Relaxed surfaces of SiC (R3m)

Miller indices refer to the conventional cell with roughly a = 3.1 Å, c = 60.5 Å. A slab's termination, or an adsorbate's site, needn't be the most stable one. Unless it was free, the lattice is the bulk crystal's, which may come from another functional.

A (02-27) slab (64 C and 64 Si atoms), relaxed in r2SCAN with the first 58 atoms held:
128
Lattice="3.079 0 0 1.5395 40.7513 0 0 0 25.7031" pbc="T T F"
Si 3.079 1.107 10.648
Si 1.539 18.925 10.703
Si 3.079 13.815 10.813
C 1.539 31.013 10.772
Si 3.079 36.748 10.758
C 3.079 2.978 10.937
C 1.539 20.791 10.991
Si 3.079 26.526 10.978
C 3.079 38.613 11.046
C 3.079 15.686 11.102
Si 1.539 11.189 11.307
C 3.079 28.392 11.266
Si 1.539 23.904 11.472
C 1.539 13.055 11.595
Si 3.079 8.568 11.801
C 1.539 25.77 11.76
Si 3.079 21.28 11.966
Si 1.539 39.097 12.021
C 3.079 10.434 12.089
Si 1.539 16.168 12.076
Si 3.079 33.987 12.13
C 3.079 0.211 12.309
Si 1.539 5.947 12.295
C 3.079 23.151 12.255
C 1.539 18.034 12.364
C 3.079 35.858 12.419
C 1.539 7.812 12.584
Si 1.539 31.361 12.624
Si 3.079 3.325 12.79
C 1.539 33.227 12.912
C 3.079 5.191 13.078
Si 3.079 28.74 13.119
Si 1.539 0.7 13.284
Si 3.079 18.518 13.338
Si 1.539 13.408 13.448
C 3.079 30.606 13.407
Si 1.539 36.341 13.393
C 1.539 2.571 13.573
C 3.079 20.384 13.626
Si 1.539 26.119 13.613
C 1.539 15.279 13.737
C 1.539 38.206 13.682
Si 3.079 10.782 13.942
C 1.539 27.985 13.901
Si 3.079 23.497 14.107
C 3.079 12.648 14.23
Si 1.539 8.161 14.436
C 3.079 25.363 14.396
Si 1.539 20.872 14.601
C 1.539 10.027 14.724
Si 3.079 15.761 14.711
Si 3.079 38.69 14.656
Si 1.539 33.58 14.766
Si 3.079 5.54 14.931
C 1.539 22.743 14.89
C 3.079 40.556 14.944
C 3.079 17.627 14.999
C 1.539 35.451 15.055
Si 3.079 34.94 7.101
Si 1.539 32.18 7.235
C 3.079 36.644 7.293
C 1.539 34.025 7.559
Si 3.079 19.394 8.065
Si 1.539 26.875 8.15
C 3.079 31.422 8.053
Si 1.539 37.244 8.073
Si 3.079 29.63 8.187
Si 1.539 14.306 8.374
C 3.079 21.168 8.445
C 1.539 16.005 8.599
C 1.539 28.764 8.581
C 1.539 39.001 8.57
C 3.079 13.39 8.836
Si 1.539 8.895 8.932
Si 3.079 11.56 8.863
Si 3.079 24.362 9.106
C 3.079 26.165 9.068
Si 1.539 21.626 9.256
Si 3.079 39.634 9.302
C 1.539 10.789 9.418
Si 3.079 16.597 9.394
Si 1.539 34.432 9.498
C 1.539 23.534 9.577
C 3.079 18.428 9.733
C 1.539 0.678 9.789
C 1.539 36.264 9.814
C 3.079 8.193 9.892
Si 3.079 6.411 9.969
Si 3.079 31.772 9.992
Si 1.539 3.584 10.176
C 3.079 33.628 10.238
C 1.539 5.492 10.289
Si 1.539 29.154 10.517
C 3.079 7.391 15.168
Si 1.539 2.932 15.445
Si 3.079 31.056 15.391
C 3.079 32.913 15.457
C 1.539 4.781 15.674
Si 1.539 28.399 15.831
Si 3.079 0.341 15.896
C 1.539 30.231 15.889
Si 3.079 35.812 15.948
Si 1.539 18.068 16.028
C 3.079 2.165 16.195
Si 3.079 12.923 16.152
C 1.539 19.922 16.291
Si 3.079 25.759 16.32
C 3.079 14.803 16.403
C 3.079 27.588 16.371
C 3.079 37.669 16.386
Si 1.539 10.412 16.692
C 1.539 12.218 16.775
Si 1.539 23.086 16.847
C 1.539 24.926 16.836
Si 3.079 20.618 17.034
Si 3.079 7.754 17.122
Si 1.539 15.504 17.109
C 3.079 9.571 17.175
Si 1.539 38.265 17.172
C 3.079 22.297 17.414
C 1.539 17.177 17.623
C 1.539 40.041 17.631
Si 1.539 5.124 17.65
C 1.539 6.948 17.657
Si 3.079 2.524 18.162
C 3.079 4.33 18.206
Si 1.539 0.013 18.362
C 1.539 1.688 18.691

A (01-15) slab (64 C and 64 Si atoms), relaxed in r2SCAN with the first 52 atoms held:
128
Lattice="6.158 0 0 1.5395 20.6213 0 0 0 24.1353" pbc="T T F"
Si 3.079 17.723 10.249
Si 6.158 17.723 10.249
Si 3.079 9.964 10.357
Si 6.158 9.964 10.357
C 1.539 14.465 10.44
C 4.618 14.465 10.44
Si 1.539 7.317 10.683
Si 4.618 7.317 10.683
C 3.079 19.566 10.655
C 6.158 19.566 10.655
C 3.079 11.807 10.764
C 6.158 11.807 10.764
Si 3.079 4.669 11.009
Si 6.158 4.669 11.009
C 1.539 9.161 11.09
C 4.618 9.161 11.09
Si 1.539 2.021 11.335
Si 4.618 2.021 11.335
C 3.079 6.513 11.416
C 6.158 6.513 11.416
Si 3.079 14.884 11.443
Si 6.158 14.884 11.443
C 1.539 3.865 11.741
C 4.618 3.865 11.741
Si 1.539 19.992 11.66
Si 4.618 19.992 11.66
C 3.079 16.727 11.849
C 6.158 16.727 11.849
C 3.079 1.219 12.068
C 6.158 1.219 12.068
Si 3.079 12.041 12.636
Si 6.158 12.041 12.636
Si 1.539 17.148 12.853
Si 4.618 17.148 12.853
Si 1.539 9.39 12.961
Si 4.618 9.39 12.961
C 3.079 13.89 13.044
C 6.158 13.89 13.044
Si 3.079 6.742 13.287
Si 6.158 6.742 13.287
C 1.539 18.991 13.259
C 4.618 18.991 13.259
C 1.539 11.233 13.367
C 4.618 11.233 13.367
Si 1.539 4.094 13.612
Si 4.618 4.094 13.612
C 3.079 8.586 13.693
C 6.158 8.586 13.693
Si 3.079 1.447 13.938
Si 6.158 1.447 13.938
C 1.539 5.938 14.019
C 4.618 5.938 14.019
C 2.792 0.935 7.441
Si 1.521 10.522 7.591
Si 4.635 10.518 7.582
Si 4.371 18.382 7.574
Si 3.083 13.276 7.697
Si 6.156 13.28 7.693
C 3.085 14.985 7.932
C 6.159 14.984 7.936
Si 2.013 18.451 7.861
C 4.648 20.333 7.966
C 1.539 12.349 8.1
C 4.62 12.344 8.099
C 1.505 20.134 8.063
Si 4.651 5.157 8.179
Si 1.499 5.162 8.306
Si 3.08 7.937 8.427
Si 6.149 7.927 8.403
C 3.077 9.733 8.399
C 6.158 9.718 8.437
Si 3.052 2.42 8.695
C 1.538 7.02 8.724
C 4.613 7.019 8.731
Si 1.543 15.464 8.775
Si 4.623 15.502 8.772
C 3.072 4.33 8.945
Si 6.224 20.527 9.048
Si 2.98 20.566 9.016
Si 6.136 2.618 9.082
C 6.139 4.403 9.117
C 1.533 17.288 9.24
C 4.613 17.351 9.231
C 1.497 1.776 9.502
C 4.613 1.751 9.47
Si 1.539 12.631 10.05
Si 4.619 12.634 10.047
Si 1.539 14.304 14.002
Si 4.618 14.313 14.054
C 3.079 3.279 14.298
C 6.158 3.282 14.326
Si 3.087 19.413 14.254
Si 6.15 19.412 14.255
C 1.537 16.164 14.393
C 4.617 16.129 14.556
C 1.559 0.611 14.65
C 4.6 0.611 14.651
Si 1.54 11.352 15.248
Si 4.619 11.433 15.303
C 1.54 13.162 15.514
Si 3.017 16.562 15.494
Si 6.217 16.563 15.495
Si 3.087 8.85 15.716
Si 6.151 8.855 15.723
C 4.618 13.354 15.714
C 3.085 10.683 15.901
C 6.152 10.687 15.905
C 3.109 18.387 15.907
C 6.127 18.389 15.907
Si 1.532 6.179 15.957
Si 4.627 6.172 15.956
C 1.539 7.997 16.152
C 4.62 7.984 16.16
Si 3.078 3.488 16.266
Si 6.16 3.491 16.39
C 3.078 5.318 16.407
Si 1.443 0.934 16.53
Si 4.717 0.935 16.529
C 6.16 5.321 16.464
Si 2.979 13.645 16.537
Si 6.258 13.645 16.535
Si 1.539 19.011 16.632
C 1.565 2.663 16.842
C 4.594 2.665 16.839
C 2.235 15.374 16.826
C 7.001 15.374 16.827
Si 4.617 19.093 16.907
C 6.158 0.02 17.157

A (1 0 -1 28) slab (56 C and 56 Si atoms), relaxed in r2SCAN with the first 48 atoms held:
112
Lattice="3.079 0 0 0 32.0134 0 0 0 26.5032" pbc="T T F"
Si 1.539 20.479 10.774
C 0 23.74 10.984
Si 0 0.818 11.052
Si 1.539 8.819 11.055
Si 1.539 24.828 11.051
C 1.539 4.078 11.261
C 0 12.079 11.265
C 0 28.092 11.257
Si 1.539 5.855 11.892
Si 0 13.858 11.892
Si 0 29.867 11.889
C 1.539 1.114 12.099
C 0 9.115 12.101
C 1.539 17.122 12.097
Si 0 18.207 12.17
C 1.539 21.467 12.38
Si 0 22.552 12.451
Si 1.539 2.891 12.729
Si 0 10.892 12.732
C 1.539 25.812 12.661
Si 0 26.901 12.729
C 0 6.151 12.938
C 1.539 14.152 12.942
C 1.539 30.165 12.934
Si 0 7.928 13.569
Si 1.539 15.931 13.569
Si 1.539 31.94 13.566
C 0 3.187 13.776
C 1.539 11.188 13.778
C 0 19.195 13.774
Si 1.539 20.279 13.847
C 0 23.54 14.057
Si 1.539 24.625 14.128
C 0 27.885 14.338
Si 0 4.964 14.406
Si 1.539 12.965 14.409
Si 1.539 28.974 14.406
C 0 0.224 14.611
C 1.539 8.224 14.616
C 0 16.225 14.619
Si 0 2 15.243
Si 1.539 10.001 15.246
Si 0 18.004 15.246
C 1.539 5.26 15.453
C 0 13.261 15.456
C 1.539 21.268 15.451
Si 0 22.352 15.524
C 1.539 25.613 15.734
C 1.539 2.866 7.088
Si 0 31.01 7.244
Si 0 28.59 7.669
Si 1.539 4.41 7.894
C 0 7.932 7.922
C 1.539 31.84 7.862
Si 1.539 1.67 8.441
Si 0 25.381 8.624
C 0 4.998 8.723
Si 0 9.468 8.73
C 1.539 13.051 8.808
C 1.539 28.943 8.785
C 1.539 17.373 9.041
Si 0 13.854 9.091
Si 0 6.788 9.328
Si 0 18.205 9.326
C 1.539 21.721 9.37
Si 0 22.646 9.434
Si 1.539 30.674 9.447
C 0 1.938 9.554
C 1.539 10.063 9.561
C 1.539 25.986 9.56
Si 0 3.726 10.207
Si 1.539 11.828 10.174
Si 1.539 27.751 10.213
C 1.539 7.033 10.431
C 0 15.105 10.425
Si 1.539 16.165 10.441
C 0 31.056 10.443
C 0 19.422 10.707
Si 0 26.69 15.795
Si 1.539 7.025 16.006
C 1.539 29.959 16.019
Si 0 14.989 16.067
Si 0 31.043 16.075
C 1.539 2.339 16.317
C 1.539 18.172 16.326
C 0 10.413 16.472
C 0 7.341 16.942
Si 1.539 4.154 16.974
Si 1.539 19.994 16.987
Si 0 12.395 17.066
C 0 23.359 17.125
C 1.539 14.801 17.16
Si 1.539 24.417 17.272
C 0 27.726 17.427
Si 1.539 28.774 17.537
C 1.539 13.384 17.602
C 0 0.068 17.721
Si 1.539 1.132 17.815
Si 0 9.035 17.808
Si 1.539 16.864 17.782
C 0 20.453 17.817
C 0 4.558 18.084
Si 0 6.41 18.567
Si 0 22.085 18.566
Si 0 26.315 18.62
C 1.539 8.59 18.777
C 1.539 25.473 18.785
Si 0 30.658 18.9
C 1.539 29.81 19.076
Si 0 3.065 19.189
C 1.539 7.263 19.169
C 1.539 2.208 19.33

A (0 1 -1 14) slab (40 C and 40 Si atoms), relaxed in r2SCAN with the first 29 atoms held:
80
Lattice="3.079 0 0 0 23.6713 0 0 0 24.9228" pbc="T T F"
Si 0 12.436 10.45
Si 0 9.362 10.641
C 0 2.674 10.687
Si 0 6.285 10.829
Si 1.539 18.123 10.831
C 1.539 5.28 11.253
C 0 17.124 11.258
C 0 14.041 11.443
Si 0 20.73 11.397
C 0 10.968 11.633
C 0 7.895 11.824
C 1.539 19.729 11.823
Si 1.539 23.337 11.963
C 0 22.336 12.389
Si 0 2.272 12.529
Si 1.539 14.112 12.531
Si 1.539 11.034 12.719
Si 1.539 7.96 12.909
C 1.539 1.272 12.955
Si 1.539 4.883 13.097
Si 0 16.722 13.099
C 0 3.878 13.521
C 1.539 15.722 13.526
C 1.539 12.64 13.711
Si 1.539 19.328 13.665
C 1.539 9.566 13.901
C 1.539 6.493 14.092
C 0 18.327 14.091
Si 0 21.935 14.231
Si 1.539 2.487 7.238
C 0 15.964 7.194
Si 0 23.422 7.203
C 0 14.583 7.329
C 1.539 22.538 7.281
C 0 10.055 7.574
C 0 1.489 7.794
Si 1.539 16.66 7.944
Si 1.539 13.948 8.188
C 1.539 4.106 8.346
Si 0 5.066 8.285
Si 1.539 10.663 8.324
Si 1.539 7.864 8.51
Si 0 19.438 8.688
C 1.539 18.438 8.761
C 0 6.785 8.872
Si 1.539 22.091 9.065
C 1.539 12.372 9.259
C 1.539 15.442 9.362
C 0 21.076 9.522
Si 0 1.04 9.675
C 1.539 9.283 9.667
C 1.539 0.033 10.115
Si 1.539 3.667 10.268
Si 0 15.508 10.347
C 1.539 20.946 14.601
Si 1.539 0.857 14.821
Si 0 12.689 14.798
Si 0 9.62 14.945
Si 0 6.6 15.155
C 0 23.546 15.231
Si 0 3.541 15.417
Si 1.539 15.335 15.441
C 1.539 2.565 15.81
C 0 14.294 15.828
C 0 11.156 15.97
Si 0 17.871 16.04
C 0 8.188 16.099
C 1.539 16.927 16.275
C 0 5.185 16.426
Si 1.539 20.557 16.524
C 0 19.591 16.697
Si 1.539 11.088 17.075
Si 1.539 8.355 17.191
Si 0 23.112 17.255
Si 1.539 5.725 17.388
Si 0 13.393 17.446
C 1.539 22.171 17.374
Si 1.539 1.798 17.506
C 0 1.13 18.017
C 1.539 12.694 17.966

A (11-20) slab (56 C and 56 Si atoms), relaxed in r2SCAN+rVV10:
112
Lattice="5.328 0 0 1.776 20.1186 0 0 0 22.9484" pbc="T T F"
C 5.328 1.811 6.838
C 5.314 14.38 6.837
C 1.731 4.314 6.924
C 5.312 6.872 6.857
C 3.535 9.376 6.865
C 1.764 11.882 6.862
C 3.579 16.88 6.924
C 5.323 19.436 6.855
Si 5.131 0.076 7.088
Si 1.577 2.576 7.101
Si 5.489 5.125 7.078
Si 3.731 7.635 7.102
Si 1.955 10.14 7.097
Si 5.508 12.642 7.081
Si 3.735 15.143 7.1
Si 5.148 17.692 7.078
Si 4.441 2.476 8.326
Si 0.894 7.508 8.34
Si 4.444 10.023 8.341
Si 2.665 12.535 8.337
Si 6.2 15.046 8.325
Si 4.422 20.081 8.336
C 2.677 1.839 8.385
C 4.425 4.358 8.378
Si 2.669 4.984 8.362
C 2.65 6.86 8.38
C 0.873 9.379 8.381
C 4.424 11.895 8.378
C 2.635 14.41 8.386
C 6.216 16.928 8.377
Si 2.644 17.555 8.361
C 2.663 19.432 8.375
C 5.316 1.86 9.925
Si 1.77 2.485 9.946
C 1.788 4.376 9.939
Si 5.341 5.005 9.947
C 5.343 6.89 9.929
Si 3.566 7.519 9.947
C 3.565 9.405 9.93
Si 1.787 10.032 9.947
C 1.786 11.919 9.928
Si 5.335 12.545 9.944
C 5.325 14.432 9.926
Si 3.543 15.058 9.946
C 3.526 16.95 9.939
Si 5.301 17.578 9.945
C 5.301 19.465 9.926
Si 7.081 20.091 9.943
C 2.664 1.848 11.474
Si 4.442 2.479 11.474
C 4.44 4.372 11.474
Si 2.665 4.996 11.474
C 2.666 6.882 11.474
Si 0.889 7.51 11.474
C 0.888 9.396 11.474
Si 4.438 10.024 11.474
C 4.437 11.911 11.474
Si 2.657 12.536 11.474
C 2.648 14.421 11.474
Si 6.199 15.053 11.474
C 6.202 16.947 11.474
Si 2.65 17.57 11.474
C 2.651 19.458 11.474
Si 4.43 20.082 11.474
C 5.316 1.86 13.023
Si 1.77 2.485 13.002
C 1.788 4.376 13.009
Si 5.341 5.005 13.002
C 5.343 6.89 13.02
Si 3.566 7.519 13.001
C 3.565 9.405 13.018
Si 1.787 10.032 13.002
C 1.786 11.919 13.02
Si 5.335 12.545 13.004
C 5.325 14.432 13.023
Si 3.543 15.058 13.002
C 3.526 16.95 13.009
Si 5.301 17.578 13.003
C 5.301 19.465 13.022
Si 7.081 20.091 13.005
C 2.677 1.839 14.563
Si 4.441 2.476 14.622
C 4.425 4.358 14.57
Si 2.669 4.984 14.586
C 2.65 6.86 14.569
Si 0.894 7.508 14.608
C 0.873 9.379 14.568
Si 4.444 10.023 14.608
C 4.424 11.895 14.571
Si 2.665 12.535 14.611
C 2.635 14.41 14.562
Si 6.2 15.046 14.623
C 6.216 16.928 14.571
Si 2.644 17.555 14.587
C 2.663 19.432 14.573
Si 4.422 20.081 14.612
Si 1.577 2.576 15.848
Si 3.731 7.635 15.846
Si 3.735 15.143 15.848
Si 5.131 0.076 15.86
Si 5.489 5.125 15.871
Si 1.955 10.14 15.852
Si 5.508 12.642 15.867
Si 5.148 17.692 15.871
C 1.731 4.314 16.024
C 3.579 16.88 16.025
C 5.328 1.811 16.11
C 5.312 6.872 16.092
C 3.535 9.376 16.084
C 1.764 11.882 16.086
C 5.314 14.38 16.112
C 5.323 19.436 16.094

A (11-20) slab (88 C and 88 Si atoms), relaxed in r2SCAN+rVV10 with the first 80 atoms held:
176
Lattice="5.328 0 0 1.776 20.1186 0 0 0 29.1007" pbc="T T F"
C 2.664 1.86 11.474
Si 4.44 2.492 11.474
C 4.44 4.383 11.474
Si 2.664 5.008 11.474
C 2.664 6.894 11.474
Si 0.888 7.521 11.474
C 0.888 9.407 11.474
Si 4.44 10.034 11.474
C 4.44 11.92 11.474
Si 2.664 12.547 11.474
C 2.664 14.432 11.474
Si 6.216 15.064 11.474
C 6.216 16.955 11.474
Si 2.664 17.58 11.474
C 2.664 19.466 11.474
Si 4.44 20.093 11.474
C 5.328 1.86 13.012
Si 1.776 2.492 13.012
C 1.776 4.383 13.012
Si 5.328 5.008 13.012
C 5.328 6.894 13.012
Si 3.552 7.521 13.012
C 3.552 9.407 13.012
Si 1.776 10.034 13.012
C 1.776 11.92 13.012
Si 5.328 12.547 13.012
C 5.328 14.432 13.012
Si 3.552 15.064 13.012
C 3.552 16.955 13.012
Si 5.328 17.58 13.012
C 5.328 19.466 13.012
Si 1.776 20.093 13.012
C 2.664 1.86 14.55
Si 4.44 2.492 14.55
C 4.44 4.383 14.55
Si 2.664 5.008 14.55
C 2.664 6.894 14.55
Si 0.888 7.521 14.55
C 0.888 9.407 14.55
Si 4.44 10.034 14.55
C 4.44 11.92 14.55
Si 2.664 12.547 14.55
C 2.664 14.432 14.55
Si 6.216 15.064 14.55
C 6.216 16.955 14.55
Si 2.664 17.58 14.55
C 2.664 19.466 14.55
Si 4.44 20.093 14.55
C 5.328 1.86 16.088
Si 1.776 2.492 16.088
C 1.776 4.383 16.088
Si 5.328 5.008 16.088
C 5.328 6.894 16.088
Si 3.552 7.521 16.088
C 3.552 9.407 16.088
Si 1.776 10.034 16.088
C 1.776 11.92 16.088
Si 5.328 12.547 16.088
C 5.328 14.432 16.088
Si 3.552 15.064 16.088
C 3.552 16.955 16.088
Si 5.328 17.58 16.088
C 5.328 19.466 16.088
Si 1.776 20.093 16.088
C 2.664 1.86 17.626
Si 4.44 2.492 17.626
C 4.44 4.383 17.626
Si 2.664 5.008 17.626
C 2.664 6.894 17.626
Si 0.888 7.521 17.626
C 0.888 9.407 17.626
Si 4.44 10.034 17.626
C 4.44 11.92 17.626
Si 2.664 12.547 17.626
C 2.664 14.432 17.626
Si 6.216 15.064 17.626
C 6.216 16.955 17.626
Si 2.664 17.58 17.626
C 2.664 19.466 17.626
Si 4.44 20.093 17.626
C 5.332 1.818 6.843
C 5.323 14.387 6.841
C 1.733 4.321 6.929
C 5.312 6.878 6.861
C 3.537 9.383 6.87
C 1.768 11.889 6.868
C 3.589 16.888 6.928
C 5.331 19.443 6.86
Si 5.139 0.083 7.092
Si 1.581 2.584 7.104
Si 5.49 5.132 7.081
Si 3.732 7.641 7.105
Si 1.958 10.147 7.1
Si 5.514 12.649 7.085
Si 3.744 15.151 7.103
Si 5.158 17.699 7.081
Si 4.444 2.484 8.33
Si 0.895 7.516 8.343
Si 4.446 10.031 8.344
Si 2.67 12.543 8.34
Si 6.211 15.054 8.328
Si 4.43 20.089 8.339
C 2.68 1.846 8.388
C 4.426 4.366 8.38
Si 2.67 4.992 8.366
C 2.65 6.867 8.381
C 0.874 9.386 8.383
C 4.429 11.902 8.38
C 2.646 14.417 8.389
C 6.227 16.936 8.379
Si 2.655 17.563 8.364
C 2.672 19.44 8.377
C 5.319 1.868 9.929
Si 1.772 2.494 9.948
C 1.787 4.385 9.944
Si 5.34 5.013 9.949
C 5.342 6.898 9.932
Si 3.564 7.526 9.949
C 3.565 9.412 9.933
Si 1.788 10.04 9.949
C 1.789 11.927 9.932
Si 5.339 12.553 9.946
C 5.336 14.441 9.929
Si 3.555 15.066 9.947
C 3.539 16.958 9.943
Si 5.315 17.585 9.948
C 5.313 19.473 9.93
Si 7.091 20.099 9.946
C 5.319 1.868 19.171
Si 1.772 2.494 19.153
C 1.787 4.385 19.157
Si 5.34 5.013 19.152
C 5.342 6.898 19.169
Si 3.564 7.526 19.152
C 3.565 9.412 19.167
Si 1.788 10.04 19.152
C 1.789 11.927 19.168
Si 5.339 12.553 19.155
C 5.336 14.441 19.171
Si 3.555 15.066 19.153
C 3.539 16.958 19.157
Si 5.315 17.585 19.153
C 5.313 19.473 19.17
Si 7.091 20.099 19.155
C 2.68 1.846 20.713
C 4.426 4.366 20.721
Si 2.67 4.992 20.735
C 2.65 6.867 20.719
C 0.874 9.386 20.718
C 4.429 11.902 20.721
C 2.646 14.417 20.712
C 6.227 16.936 20.722
Si 2.655 17.563 20.736
C 2.672 19.44 20.723
Si 4.444 2.484 20.771
Si 0.895 7.516 20.758
Si 4.446 10.031 20.757
Si 2.67 12.543 20.76
Si 6.211 15.054 20.773
Si 4.43 20.089 20.761
Si 5.139 0.083 22.009
Si 1.581 2.584 21.996
Si 5.49 5.132 22.02
Si 3.732 7.641 21.996
Si 1.958 10.147 22
Si 5.514 12.649 22.016
Si 3.744 15.151 21.998
Si 5.158 17.699 22.02
C 1.733 4.321 22.172
C 5.312 6.878 22.24
C 3.537 9.383 22.231
C 1.768 11.889 22.233
C 3.589 16.888 22.173
C 5.331 19.443 22.241
C 5.332 1.818 22.258
C 5.323 14.387 22.26
